Relaxed structures from a DFT study of La in place of Hf paired with a vacancy of O at the 180° domain wall on (100) in polar orthorhombic (Pca21) Hf0.5Zr0.5O2

They can include metastable forms and reference structures, such as a clean host or a free molecule. Learned potentials proposed many of the starting structures, and made any amorphous part.

The defect with the wall at one place (Hf31LaO127Zr32, charge +1), relaxed in r2SCAN+rVV10:
191
Lattice="5.0629 5.039 0 -5.0629 5.039 0 -0.0854 -0.0874 41.9046" pbc="T T T"
Hf 0.082 4.942 0.191
Hf 0.081 9.981 0.191
O -2.852 5.789 0.607
O 2.211 5.788 0.606
O -1.252 3.436 1.279
O -1.252 8.476 1.278
O 1.264 3.602 1.385
O 1.264 8.641 1.385
O -0.498 0.807 1.948
O -0.498 5.846 1.948
Zr -2.441 4.913 2.464
Zr 2.622 4.913 2.464
Hf 0.048 2.577 2.793
Hf 0.048 7.615 2.792
O -3.123 6.665 3.244
O 1.94 6.665 3.243
O -1.189 3.951 3.871
O 3.874 3.95 3.871
O -3.74 3.94 4.003
O 1.323 3.94 4.003
O -0.612 1.577 4.532
O -0.612 6.616 4.532
Zr -2.472 2.565 5.063
Zr -2.472 7.604 5.063
Hf 0.061 4.904 5.4
Hf 0.061 9.943 5.4
O -3.157 5.877 5.888
O 1.906 5.877 5.888
O -1.197 3.535 6.467
O -1.197 8.574 6.467
O 1.32 3.534 6.62
O 1.32 8.573 6.62
O -0.618 0.863 7.148
O -0.618 5.902 7.148
Zr -2.472 4.913 7.674
Zr 2.591 4.913 7.674
Hf 0.056 2.571 8.008
Hf 0.056 7.61 8.008
O -3.164 6.637 8.51
O 1.899 6.637 8.51
O -1.2 3.937 9.079
O 3.863 3.937 9.079
O -3.747 3.945 9.232
O 1.316 3.945 9.232
O -0.619 1.573 9.769
O -0.619 6.612 9.769
Zr -2.478 2.561 10.283
Zr -2.478 7.599 10.283
Hf 0.055 4.902 10.618
Hf 0.055 9.941 10.618
O -3.16 5.87 11.124
O 1.903 5.87 11.124
O -1.203 3.538 11.694
O -1.203 8.577 11.694
O 1.312 3.523 11.835
O 1.312 8.562 11.835
O -0.607 0.85 12.404
O -0.606 5.889 12.405
Zr -2.479 4.908 12.891
Zr 2.583 4.908 12.89
Hf 0.057 2.573 13.226
Hf 0.057 7.613 13.226
O -3.132 6.664 13.716
O 1.931 6.664 13.716
O -1.215 3.915 14.315
O 3.848 3.915 14.315
O -3.763 3.969 14.419
O 1.299 3.968 14.419
O -0.518 1.618 15.072
O -0.518 6.658 15.072
Zr -2.492 2.551 15.49
Zr -2.492 7.593 15.489
Hf 0.076 4.884 15.818
Hf 0.074 9.922 15.819
O -2.863 5.734 16.219
O 2.196 5.73 16.22
O 1.212 3.324 16.984
O -1.306 3.655 16.978
O 1.211 8.363 16.978
O -1.308 8.693 16.979
O 0.196 0.717 17.707
O 0.192 5.752 17.709
Zr -2.701 4.897 18.086
Zr 2.356 4.897 18.095
Hf -0.14 2.561 18.419
Hf -0.143 7.597 18.414
O 2.951 6.699 18.847
O -2.106 6.686 18.866
O -3.931 3.965 19.524
O 1.128 3.971 19.54
O 3.674 3.927 19.646
O -1.392 3.935 19.658
O 0.503 1.605 20.209
O 0.496 6.651 20.214
Zr 2.386 2.568 20.688
Zr 2.384 7.616 20.675
Hf -0.135 4.907 21.032
Hf -0.116 9.928 21.006
O 3.094 5.877 21.502
O -1.986 5.893 21.581
O 1.125 3.543 22.13
O 1.135 8.58 22.112
O -1.394 3.539 22.271
O -1.387 8.546 22.259
O 0.54 0.859 22.794
O 0.56 5.904 22.81
Zr 2.439 4.963 23.24
Zr -2.665 4.9 23.318
Hf -0.148 2.548 23.623
Hf -0.109 7.612 23.658
O 3.08 6.672 24.149
O -1.907 6.553 24.35
O -3.939 3.925 24.688
O 1.172 3.953 24.716
O 3.678 4.024 24.795
O -1.368 3.956 24.913
O 0.632 1.571 25.381
O 0.51 6.627 25.479
Zr 2.391 2.733 25.831
Zr -2.678 2.622 25.963
Hf 0.017 4.786 26.259
Hf 4.908 4.974 26.281
O 3.147 6.017 26.809
O 1.087 3.365 27.329
O 3.569 3.592 27.334
O 1.188 8.748 27.264
O -1.423 3.911 27.52
O 0.648 5.707 27.936
O 0.424 0.829 28.101
Zr 2.402 4.91 28.644
Zr -2.841 4.861 28.83
La -0.134 7.535 28.938
Hf -0.209 2.594 28.982
O -2.294 6.661 29.328
O 2.935 6.74 29.386
O 1.059 3.937 29.979
O -1.428 3.944 30.227
O -3.949 4.048 30.254
O 3.543 4.021 30.26
O 0.366 1.626 30.729
O 0.625 6.53 30.878
Zr 2.287 2.594 31.29
Zr -2.686 2.567 31.374
Hf -0.184 4.906 31.667
Hf 4.859 4.917 31.706
O -2.033 5.907 32.057
O 3.058 5.909 32.179
O 1.077 3.541 32.676
O 1.077 8.556 32.75
O -1.44 3.562 32.883
O -1.448 8.583 32.859
O 0.526 0.894 33.37
O 0.461 5.868 33.44
Zr -2.707 4.923 33.952
Zr 2.346 4.916 33.962
Hf -0.184 2.574 34.294
Hf -0.178 7.608 34.282
O -2.03 6.649 34.743
O 3.049 6.639 34.761
O 1.081 3.931 35.324
O -3.977 3.955 35.33
O -1.433 3.948 35.485
O 3.629 3.946 35.48
O 0.498 1.574 36.01
O 0.503 6.622 36.023
Zr -2.703 2.573 36.568
Zr 2.36 2.568 36.564
Hf -0.168 4.913 36.9
Hf 4.895 4.907 36.9
O -2.019 5.873 37.365
O 3.044 5.875 37.369
O 1.093 3.547 37.943
O 1.092 8.586 37.951
O -1.427 3.527 38.075
O -1.428 8.563 38.073
O 0.474 0.846 38.66
O 0.47 5.881 38.665
Zr -2.672 4.909 39.171
Zr 2.391 4.909 39.169
Hf -0.191 2.577 39.5
Hf -0.191 7.616 39.501
O -2.147 6.715 39.944
O 2.916 6.715 39.944
O -3.887 3.856 40.569
O 1.176 3.855 40.567
O -1.343 4.072 40.666
O 3.72 4.072 40.664
O 0.144 1.666 41.305
O 0.145 6.706 41.307
Zr -2.671 2.527 41.774
Zr 2.391 2.527 41.774

The defect with the wall at one place (Hf31LaO127Zr32, charge +1), relaxed in r2SCAN+rVV10:
191
Lattice="5.0629 5.039 0 -5.0629 5.039 0 -0.0854 -0.0874 41.9046" pbc="T T T"
Hf -4.956 4.94 0.128
Hf 0.11 4.939 0.128
O -2.821 5.792 0.583
O 2.251 5.785 0.578
O -1.234 8.467 1.245
O -1.234 3.428 1.251
O 1.285 3.598 1.358
O 1.285 8.637 1.352
O -0.467 0.799 1.92
O -0.47 5.838 1.915
Zr -2.419 4.911 2.401
Zr 2.647 4.911 2.402
Hf 0.067 2.574 2.737
Hf 0.064 7.614 2.734
O -3.112 6.65 3.242
O 1.955 6.66 3.225
O 3.892 3.944 3.835
O -1.174 3.943 3.85
O 1.341 3.941 3.987
O -3.721 3.955 3.978
O -0.609 1.578 4.511
O -0.603 6.603 4.501
Zr -2.462 2.561 5
Zr -2.452 7.61 5.01
Hf 0.058 4.888 5.355
Hf 0.068 9.951 5.353
O -3.179 5.93 5.947
O 1.878 5.89 5.888
O -1.184 8.594 6.418
O -1.194 3.522 6.472
O 1.333 3.504 6.63
O 1.352 8.579 6.559
O -0.667 5.898 7.093
O -0.599 0.861 7.152
Zr -2.492 4.906 7.626
Zr 2.578 4.933 7.63
Hf 0.092 7.587 7.908
Hf 0.034 2.593 8.011
O 1.929 6.639 8.52
O -3.308 6.458 8.834
O 3.843 3.896 9.008
O -1.231 3.969 9.085
O -3.774 3.914 9.162
O 1.318 3.957 9.209
O -0.534 6.627 9.609
O -0.756 1.616 9.745
Zr -2.519 2.626 10.306
Zr -2.314 7.599 10.283
Hf -0.005 9.989 10.454
Hf 0.019 4.861 10.583
O 1.566 6.097 11.326
O -1.202 8.795 11.528
O -3.611 4.013 11.67
O -1.519 6.09 11.714
O -1.141 3.549 11.762
O 1.38 3.49 11.791
O -0.476 0.899 12.268
Zr 2.696 4.895 12.969
Zr -2.432 4.883 13.141
La 0.134 7.476 13.084
Hf 0.083 2.55 13.282
O -3.171 6.645 13.746
O 2.271 6.662 13.768
O -1.136 3.917 14.357
O 1.337 3.995 14.437
O 3.866 4.013 14.383
O -3.678 3.907 14.576
O -0.764 6.434 14.937
O -0.474 1.601 15.065
Zr -2.39 2.528 15.639
Zr -2.473 7.61 15.577
Hf -4.964 4.889 15.936
Hf 0.08 4.888 15.951
O -3.136 5.889 16.423
O 1.89 5.88 16.389
O -1.16 3.533 16.99
O -1.167 8.535 16.957
O 1.348 3.525 17.126
O 1.354 8.58 17.165
O -0.636 0.864 17.642
O -0.592 5.904 17.646
Zr -2.448 4.915 18.228
Zr 2.611 4.894 18.222
Hf 0.08 2.549 18.559
Hf 0.085 7.599 18.552
O -3.158 6.623 19.038
O 1.917 6.614 19.026
O -1.175 3.925 19.595
O 3.885 3.928 19.589
O -3.724 3.924 19.772
O 1.337 3.926 19.759
O -0.609 1.552 20.273
O -0.615 6.592 20.271
Zr -2.456 2.553 20.842
Zr -2.456 7.594 20.844
Hf -4.986 4.897 21.174
Hf 0.073 4.899 21.171
O 1.91 5.871 21.649
O -3.152 5.873 21.653
O -1.183 3.531 22.217
O -1.182 8.571 22.216
O 1.331 3.529 22.381
O 1.332 8.568 22.385
O -0.61 0.863 22.903
O -0.609 5.901 22.902
Zr -2.463 4.907 23.458
Zr 2.599 4.907 23.457
Hf 0.071 2.564 23.791
Hf 0.071 7.602 23.791
O -3.148 6.635 24.269
O 1.915 6.635 24.269
O -1.189 3.932 24.84
O 3.874 3.932 24.839
O -3.738 3.939 24.993
O 1.325 3.94 24.992
O -0.597 1.575 25.546
O -0.598 6.614 25.546
Zr -2.467 2.563 26.072
Zr -2.467 7.602 26.071
Hf -4.993 4.899 26.405
Hf 0.07 4.899 26.405
O -3.121 5.846 26.867
O 1.942 5.846 26.867
O -1.204 3.555 27.466
O -1.204 8.594 27.466
O 1.31 3.507 27.581
O 1.31 8.546 27.581
O -0.509 0.818 28.222
O -0.509 5.857 28.222
Zr -2.483 4.918 28.676
Zr 2.58 4.918 28.676
Hf 0.09 2.586 29.002
Hf 0.09 7.625 29.002
O -2.863 6.776 29.379
O 2.2 6.775 29.379
O -1.3 3.812 30.134
O 3.762 3.812 30.134
O -3.847 4.143 30.145
O 1.216 4.143 30.145
O 0.198 1.71 30.868
O 0.198 6.748 30.868
Zr -2.697 2.571 31.281
Zr 2.366 2.571 31.281
Hf -0.139 4.906 31.604
Hf 4.924 4.906 31.605
O -2.11 5.811 32.012
O 2.953 5.811 32.012
O 1.129 3.496 32.701
O 1.129 8.535 32.701
O -1.389 3.542 32.813
O -1.389 8.581 32.813
O 0.492 0.818 33.379
O 0.491 5.857 33.379
Zr -2.678 4.898 33.874
Zr 2.385 4.898 33.874
Hf -0.139 2.563 34.211
Hf -0.139 7.602 34.21
O -2.004 6.64 34.686
O 3.059 6.64 34.686
O -3.941 3.932 35.292
O 1.122 3.932 35.292
O -1.394 3.936 35.432
O 3.669 3.936 35.432
O 0.528 1.573 35.982
O 0.528 6.612 35.982
Zr -2.669 2.556 36.484
Zr 2.394 2.556 36.484
Hf -0.13 4.892 36.826
Hf -0.129 9.931 36.826
O -1.986 5.862 37.324
O 3.077 5.862 37.324
O 1.13 3.534 37.908
O 1.13 8.573 37.908
O -1.393 3.51 38.029
O -1.393 8.548 38.029
O 0.505 0.828 38.628
O 0.504 5.867 38.627
Zr -2.639 4.899 39.093
Zr 2.424 4.899 39.092
Hf -0.154 2.567 39.432
Hf -0.152 7.606 39.432
O -2.108 6.7 39.915
O 2.953 6.702 39.911
O -3.859 3.857 40.531
O 1.204 3.855 40.53
O -1.317 4.059 40.631
O 3.746 4.059 40.628
O 0.189 1.665 41.269
O 0.196 6.702 41.268
Zr -2.645 2.526 41.704
Zr 2.416 2.528 41.702

The defect with the wall at one place (Hf31LaO127Zr32, charge +1), relaxed in r2SCAN+rVV10:
191
Lattice="5.0629 5.039 0 -5.0629 5.039 0 -0.0854 -0.0874 41.9046" pbc="T T T"
Hf -4.923 4.962 0.142
Hf 0.14 4.962 0.142
O -2.953 5.867 0.556
O 2.11 5.867 0.555
O -1.13 3.551 1.241
O -1.13 8.59 1.241
O 1.389 3.598 1.358
O 1.389 8.637 1.358
O -0.496 0.872 1.918
O -0.496 5.911 1.918
Zr -2.386 4.953 2.412
Zr 2.677 4.953 2.412
Hf 0.133 2.617 2.745
Hf 0.133 7.656 2.745
O -3.069 6.689 3.23
O 1.994 6.689 3.23
O -1.127 3.983 3.831
O 3.936 3.983 3.831
O -3.672 3.984 3.982
O 1.39 3.984 3.982
O -0.544 1.621 4.511
O -0.544 6.66 4.511
Zr -2.404 2.604 5.022
Zr -2.404 7.642 5.022
Hf -4.943 4.946 5.358
Hf 0.12 4.946 5.359
O -3.101 5.923 5.872
O 1.962 5.923 5.872
O -1.139 3.582 6.44
O -1.139 8.621 6.44
O 1.378 3.575 6.603
O 1.378 8.614 6.602
O -0.566 0.907 7.126
O -0.566 5.945 7.126
Zr -2.419 4.959 7.637
Zr 2.644 4.959 7.637
Hf 0.107 2.615 7.972
Hf 0.107 7.655 7.972
O -3.12 6.675 8.499
O 1.942 6.674 8.5
O -1.151 3.977 9.056
O 3.911 3.976 9.056
O -3.698 3.988 9.222
O 1.365 3.988 9.223
O -0.582 1.613 9.746
O -0.582 6.653 9.747
Zr -2.433 2.602 10.252
Zr -2.432 7.641 10.252
Hf -4.97 4.946 10.588
Hf 0.094 4.947 10.587
O -3.135 5.925 11.121
O 1.929 5.927 11.125
O -1.164 3.588 11.673
O -1.164 8.627 11.673
O 1.352 3.572 11.842
O 1.351 8.604 11.839
O -0.593 0.913 12.375
O -0.593 5.947 12.375
Zr -2.446 4.958 12.864
Zr 2.618 4.957 12.868
Hf 0.085 2.624 13.202
Hf 0.083 7.654 13.206
O -3.141 6.68 13.74
O 1.917 6.668 13.759
O -1.174 3.976 14.289
O 3.887 3.967 14.281
O -3.729 4.004 14.437
O 1.342 3.999 14.463
O -0.594 1.622 15.016
O -0.595 6.659 15.037
Zr -2.444 2.613 15.476
Zr 2.601 2.592 15.484
Hf -4.987 4.949 15.799
Hf 0.087 4.939 15.846
O -3.185 5.915 16.363
O 1.923 5.948 16.428
O -1.167 3.593 16.899
O -1.192 8.669 16.879
O 1.356 3.57 17.037
O 1.341 8.591 16.99
O -0.518 5.875 17.747
O -0.645 0.866 17.776
Zr -2.434 4.923 18.122
Zr 2.549 4.948 18.15
Hf 0.086 7.731 18.302
Hf 0.208 2.553 18.427
O -2.827 6.78 18.78
O 1.696 6.644 19.116
O -1.293 3.623 19.545
O -3.826 4.135 19.519
O 1.267 4.107 19.618
O -1.226 8.714 19.576
O 0.408 1.748 20.34
Zr 2.397 2.531 20.756
Zr 2.406 7.559 20.829
Hf -0.055 9.978 21.031
Hf -0.112 4.603 21.093
O -1.717 5.914 21.366
O 3.261 5.903 21.381
O 1.225 8.654 22.034
O 3.648 3.632 22.14
O 0.939 5.973 22.083
O 1.153 3.408 22.239
O -1.349 3.55 22.33
O 0.503 0.779 22.851
Zr 2.476 4.845 23.331
Zr -2.757 4.819 23.483
La -0.126 7.381 23.617
Hf -0.124 2.504 23.784
O 2.979 6.65 24.113
O -2.284 6.601 24.176
O 1.091 3.99 24.714
O -3.911 3.996 24.899
O -1.386 3.905 24.951
O 3.604 3.955 24.959
O 0.412 1.602 25.529
O 0.617 6.517 25.604
Zr 2.357 2.558 26.04
Zr 2.399 7.567 26.075
Hf -0.15 4.865 26.41
Hf -0.162 9.897 26.4
O -1.991 5.874 26.831
O 3.081 5.859 26.883
O 1.111 3.501 27.415
O 1.112 8.519 27.453
O -1.413 3.517 27.609
O -1.408 8.546 27.586
O 0.542 0.833 28.109
O 0.509 5.838 28.167
Zr -2.682 4.885 28.678
Zr 2.382 4.881 28.684
Hf -0.152 2.527 29.013
Hf -0.146 7.568 29.01
O -1.993 6.607 29.482
O 3.078 6.6 29.492
O -3.951 3.908 30.057
O 1.11 3.893 30.051
O -1.406 3.903 30.222
O 3.657 3.904 30.216
O 0.533 1.531 30.734
O 0.535 6.579 30.746
Zr 2.386 2.529 31.294
Zr 2.386 7.572 31.298
Hf -0.146 4.874 31.623
Hf -0.146 9.91 31.626
O -1.987 5.843 32.105
O 3.077 5.844 32.107
O 1.11 3.505 32.672
O 1.111 8.545 32.678
O -1.404 3.503 32.837
O -1.405 8.539 32.834
O 0.534 0.835 33.361
O 0.531 5.871 33.365
Zr -2.674 4.881 33.908
Zr 2.388 4.88 33.906
Hf -0.146 2.538 34.24
Hf -0.145 7.576 34.241
O -1.992 6.61 34.723
O 3.071 6.609 34.723
O -3.95 3.905 35.296
O 1.113 3.904 35.294
O -1.401 3.913 35.444
O 3.662 3.914 35.443
O 0.519 1.548 36.002
O 0.519 6.588 36.002
Zr -2.673 2.534 36.519
Zr 2.39 2.534 36.518
Hf -0.148 4.87 36.853
Hf -0.147 9.909 36.852
O -2.021 5.816 37.319
O 3.042 5.816 37.319
O 1.125 3.525 37.918
O 1.125 8.564 37.919
O -1.389 3.477 38.03
O -1.389 8.515 38.03
O 0.43 0.786 38.674
O 0.43 5.825 38.675
Zr -2.66 4.887 39.121
Zr 2.403 4.887 39.121
Hf -0.17 2.556 39.447
Hf -0.17 7.595 39.447
O -2.281 6.746 39.828
O 2.782 6.745 39.828
O -3.844 3.781 40.584
O 1.219 3.781 40.584
O -1.298 4.113 40.593
O 3.765 4.113 40.593
O -0.28 1.679 41.317
O -0.28 6.718 41.317
Zr -2.449 2.539 41.724
Zr -2.449 7.578 41.724

The defect with the wall at one place (Hf31LaO127Zr32, charge +1), relaxed in r2SCAN+rVV10:
191
Lattice="5.0629 5.039 0 -5.0629 5.039 0 -0.0854 -0.0874 41.9046" pbc="T T T"
Hf -4.957 4.954 0.152
Hf 0.106 4.954 0.152
O -2.82 5.802 0.585
O 2.243 5.802 0.585
O -1.232 3.448 1.256
O -1.232 8.487 1.256
O 1.286 3.616 1.363
O 1.286 8.655 1.363
O -0.47 0.818 1.926
O -0.47 5.857 1.926
Zr -2.418 4.93 2.425
Zr 2.645 4.93 2.425
Hf 0.067 2.593 2.756
Hf 0.067 7.632 2.756
O -3.102 6.68 3.227
O 1.961 6.68 3.228
O -1.17 3.967 3.85
O 3.893 3.967 3.85
O -3.722 3.96 3.986
O 1.341 3.96 3.986
O -0.595 1.597 4.515
O -0.595 6.636 4.515
Zr -2.454 2.585 5.027
Zr -2.454 7.624 5.027
Hf 0.075 4.923 5.367
Hf 0.075 9.963 5.367
O -3.147 5.903 5.876
O 1.916 5.903 5.877
O -1.185 3.561 6.449
O -1.185 8.6 6.449
O 1.333 3.557 6.609
O 1.333 8.596 6.608
O -0.609 0.888 7.133
O -0.609 5.927 7.133
Zr -2.462 4.942 7.643
Zr 2.601 4.942 7.643
Hf 0.063 2.598 7.979
Hf 0.063 7.638 7.978
O -3.161 6.66 8.505
O 1.901 6.659 8.506
O -1.193 3.963 9.063
O 3.87 3.963 9.062
O -3.74 3.974 9.227
O 1.323 3.973 9.228
O -0.623 1.6 9.753
O -0.623 6.64 9.754
Zr -2.473 2.59 10.257
Zr 2.591 2.591 10.257
Hf 0.055 4.935 10.593
Hf 0.054 9.972 10.594
O -3.174 5.914 11.127
O 1.89 5.915 11.131
O -1.202 3.578 11.679
O -1.203 8.616 11.679
O 1.314 3.562 11.847
O 1.313 8.594 11.844
O -0.63 0.903 12.381
O -0.629 5.938 12.381
Zr -2.483 4.95 12.869
Zr 2.581 4.949 12.873
Hf 0.049 2.615 13.207
Hf 0.047 7.645 13.212
O -3.176 6.673 13.746
O 1.882 6.662 13.765
O -1.209 3.97 14.294
O 3.853 3.961 14.287
O -3.764 3.997 14.441
O 1.307 3.993 14.467
O -0.628 1.617 15.022
O -0.629 6.653 15.042
Zr -2.477 2.61 15.48
Zr 2.567 2.588 15.489
Hf -5.019 4.944 15.804
Hf 0.055 4.934 15.85
O -3.217 5.912 16.368
O 1.892 5.944 16.432
O -1.199 3.591 16.903
O -1.223 8.666 16.884
O 1.325 3.568 17.041
O 1.31 8.588 16.994
O -0.675 0.866 17.782
O -0.547 5.872 17.752
Zr -2.464 4.923 18.127
Zr 2.52 4.948 18.153
Hf 0.057 7.729 18.306
Hf 0.178 2.554 18.432
O -2.854 6.78 18.786
O 1.67 6.646 19.12
O -1.32 3.628 19.549
O -3.854 4.135 19.523
O 1.24 4.11 19.619
O -1.253 8.716 19.581
O 0.381 1.754 20.345
Zr 2.371 2.537 20.761
Zr 2.378 7.563 20.834
Hf -0.079 9.983 21.034
Hf -0.138 4.613 21.094
O -1.748 5.918 21.375
O 3.237 5.907 21.386
O 1.205 8.667 22.039
O 3.627 3.638 22.143
O 0.913 5.991 22.075
O 1.131 3.424 22.24
O -1.371 3.557 22.33
O 0.481 0.792 22.852
Zr 2.46 4.86 23.333
Zr -2.774 4.837 23.481
La -0.141 7.395 23.622
Hf -0.141 2.519 23.785
O 2.961 6.666 24.113
O -2.304 6.62 24.177
O 1.074 4.01 24.714
O -1.402 3.926 24.949
O -3.927 4.016 24.9
O 3.589 3.974 24.959
O 0.396 1.624 25.531
O 0.604 6.538 25.608
Zr 2.343 2.578 26.041
Zr 2.385 7.59 26.076
Hf -0.162 4.885 26.412
Hf 4.888 4.878 26.401
O -2.002 5.896 26.831
O 3.069 5.881 26.883
O 1.1 3.525 27.416
O 1.101 8.543 27.455
O -1.424 3.54 27.609
O -1.419 8.569 27.587
O 0.531 0.856 28.108
O 0.497 5.86 28.168
Zr -2.692 4.911 28.678
Zr 2.373 4.908 28.685
Hf -0.16 2.552 29.013
Hf -0.154 7.593 29.01
O -2.001 6.632 29.482
O 3.071 6.625 29.492
O -3.959 3.935 30.057
O 1.102 3.92 30.052
O -1.413 3.93 30.222
O 3.65 3.931 30.217
O 0.529 1.558 30.732
O 0.531 6.607 30.745
Zr -2.683 2.562 31.299
Zr 2.38 2.558 31.294
Hf -0.15 4.903 31.623
Hf 4.913 4.9 31.625
O -1.987 5.875 32.106
O 3.076 5.877 32.108
O 1.107 3.537 32.672
O 1.108 8.576 32.678
O -1.408 3.535 32.84
O -1.408 8.572 32.837
O 0.536 0.87 33.355
O 0.534 5.905 33.359
Zr -2.674 4.915 33.908
Zr 2.388 4.915 33.907
Hf -0.144 2.57 34.239
Hf -0.144 7.609 34.24
O -1.984 6.639 34.727
O 3.079 6.639 34.727
O -3.948 3.939 35.294
O 1.114 3.939 35.293
O -1.4 3.947 35.452
O 3.663 3.948 35.451
O 0.537 1.575 35.986
O 0.537 6.614 35.986
Zr -2.671 2.57 36.518
Zr 2.392 2.57 36.518
Hf -0.135 4.908 36.855
Hf 4.927 4.908 36.855
O -1.984 5.878 37.343
O 3.079 5.878 37.343
O 1.124 3.551 37.917
O 1.124 8.589 37.917
O -1.398 3.526 38.046
O -1.398 8.565 38.045
O 0.503 0.847 38.636
O 0.503 5.886 38.636
Zr -2.643 4.915 39.124
Zr 2.42 4.915 39.124
Hf -0.159 2.582 39.459
Hf -0.159 7.621 39.459
O -2.115 6.719 39.923
O 2.948 6.719 39.923
O -3.862 3.868 40.541
O 1.201 3.868 40.541
O -1.318 4.077 40.64
O 3.745 4.077 40.64
O 0.182 1.678 41.281
O 0.182 6.717 41.281
Zr -2.647 2.541 41.731
Zr 2.415 2.541 41.731

The defect with the wall at one place (Hf31LaO127Zr32, charge +1), relaxed in r2SCAN+rVV10:
191
Lattice="5.0629 5.039 0 -5.0629 5.039 0 -0.0854 -0.0874 41.9046" pbc="T T T"
Hf -4.925 4.949 0.155
Hf 0.137 4.949 0.155
O -2.956 5.851 0.559
O 2.107 5.851 0.559
O -1.142 3.534 1.248
O -1.142 8.573 1.248
O 1.375 3.582 1.369
O 1.375 8.621 1.369
O -0.513 0.854 1.923
O -0.513 5.893 1.923
Zr -2.405 4.934 2.428
Zr 2.658 4.934 2.428
Hf 0.109 2.599 2.762
Hf 0.109 7.638 2.762
O -3.1 6.665 3.238
O 1.963 6.665 3.238
O -1.161 3.959 3.843
O 3.902 3.959 3.842
O -3.708 3.96 3.999
O 1.355 3.959 4
O -0.585 1.596 4.518
O -0.585 6.635 4.518
Zr -2.447 2.576 5.043
Zr -2.446 7.615 5.044
Hf 0.072 4.92 5.38
Hf 0.072 9.959 5.38
O -3.156 5.901 5.886
O 1.907 5.901 5.886
O -1.196 3.557 6.456
O -1.196 8.596 6.455
O 1.319 3.551 6.627
O 1.319 8.589 6.626
O -0.633 0.881 7.137
O -0.634 5.92 7.137
Zr -2.485 4.932 7.664
Zr 2.578 4.932 7.664
Hf 0.035 2.588 7.999
Hf 0.035 7.627 7.998
O -3.203 6.638 8.52
O 1.86 6.639 8.52
O -1.234 3.942 9.077
O 3.829 3.941 9.075
O -3.78 3.953 9.253
O 1.282 3.951 9.256
O -0.676 1.578 9.76
O -0.675 6.616 9.761
Zr -2.524 2.565 10.285
Zr 2.539 2.564 10.285
Hf -0.004 4.911 10.62
Hf -0.004 9.95 10.618
O 1.819 5.898 11.149
O -3.245 5.899 11.154
O -1.271 3.554 11.702
O -1.27 8.594 11.695
O 1.245 3.542 11.887
O 1.243 8.578 11.879
O -0.719 0.879 12.384
O -0.72 5.917 12.386
Zr -2.563 4.924 12.908
Zr 2.503 4.927 12.904
Hf -0.043 2.58 13.243
Hf -0.044 7.617 13.237
O -3.291 6.621 13.794
O 1.77 6.624 13.78
O -1.309 3.931 14.33
O 3.752 3.922 14.311
O 1.203 3.945 14.522
O -3.853 3.954 14.501
O -0.77 1.562 15.001
O -0.76 6.594 15.02
Zr -2.606 2.551 15.521
Zr 2.466 2.562 15.534
Hf -0.081 4.898 15.874
Hf -0.085 9.945 15.853
O 1.719 5.896 16.422
O -3.35 5.923 16.464
O -1.338 8.603 16.91
O -1.35 3.547 16.959
O 1.165 8.543 17.098
O 1.185 3.517 17.165
O -0.793 0.886 17.622
O -0.855 5.923 17.664
Zr -2.651 4.904 18.145
Zr 2.445 4.935 18.164
Hf -0.12 2.587 18.513
Hf -0.113 7.598 18.462
O 1.572 6.523 19.102
O -3.481 6.469 19.333
O 3.677 3.842 19.504
O -3.912 3.894 19.615
O -1.349 3.971 19.561
O 1.179 3.922 19.742
O -0.974 1.514 20.16
O -0.903 6.657 20.54
Zr -2.651 2.576 20.788
Zr 2.407 2.692 20.861
Hf -5.015 5.009 20.906
Hf -0.07 4.879 21.149
O 1.593 6.144 21.905
O -1.236 3.357 22.123
O -3.711 3.821 22.12
O 3.711 4.186 22.127
O 1.053 1.234 22.157
O 1.278 3.675 22.315
O -0.606 5.476 23.001
Zr -2.493 4.894 23.498
La -0.098 7.607 23.523
Zr 2.356 5.005 23.61
Hf 0.109 2.545 23.698
O 3.364 6.628 24.061
O -2.446 6.834 24.086
O -1.258 3.861 24.935
O 1.168 3.916 24.867
O -3.768 4.058 24.89
O 3.687 3.964 25.016
O 0.961 6.38 25.277
O 0.508 1.568 25.48
Zr -2.508 2.553 26.023
Zr 2.425 2.549 26.062
Hf -0.008 4.89 26.374
Hf -0.038 9.911 26.384
O -1.814 5.886 26.742
O 3.216 5.894 26.89
O 1.21 3.522 27.437
O 1.233 8.506 27.408
O -1.284 3.548 27.586
O -1.298 8.572 27.602
O 0.708 0.863 28.07
O 0.655 5.909 28.058
Zr -2.565 4.88 28.655
Zr 2.497 4.899 28.669
Hf -0.041 2.539 29
Hf -0.037 7.587 28.989
O -1.872 6.598 29.452
O 3.201 6.607 29.486
O -3.846 3.922 30.025
O 1.206 3.914 30.032
O -1.306 3.907 30.209
O 3.757 3.904 30.212
O 0.641 1.534 30.713
O 0.644 6.573 30.706
Zr -2.583 2.54 31.287
Zr 2.478 2.536 31.28
Hf -0.057 4.884 31.613
Hf -0.06 9.923 31.617
O -1.898 5.854 32.092
O 3.166 5.855 32.1
O 1.191 3.508 32.654
O 1.188 8.55 32.654
O -1.326 3.513 32.828
O -1.327 8.549 32.827
O 0.611 0.843 33.35
O 0.611 5.882 33.347
Zr -2.606 4.88 33.902
Zr 2.457 4.878 33.902
Hf -0.084 2.537 34.237
Hf -0.084 7.576 34.236
O -1.93 6.609 34.716
O 3.133 6.609 34.717
O -3.895 3.905 35.281
O 1.168 3.904 35.282
O -1.348 3.91 35.439
O 3.715 3.909 35.44
O 0.568 1.544 35.996
O 0.568 6.583 35.995
Zr -2.629 2.533 36.519
Zr 2.433 2.533 36.519
Hf -0.11 4.87 36.855
Hf -0.11 9.909 36.855
O -1.986 5.813 37.317
O 3.077 5.813 37.318
O 1.156 3.519 37.912
O 1.156 8.558 37.912
O -1.359 3.474 38.03
O -1.359 8.513 38.03
O 0.454 0.782 38.675
O 0.454 5.821 38.675
Zr -2.639 4.878 39.126
Zr 2.424 4.879 39.126
Hf -0.154 2.547 39.456
Hf -0.154 7.586 39.456
O -2.266 6.738 39.828
O 2.797 6.738 39.828
O -3.835 3.773 40.585
O 1.228 3.773 40.585
O -1.29 4.101 40.598
O 3.773 4.101 40.598
O -0.269 1.668 41.321
O -0.269 6.707 41.321
Zr -2.453 2.524 41.733
Zr -2.453 7.562 41.733
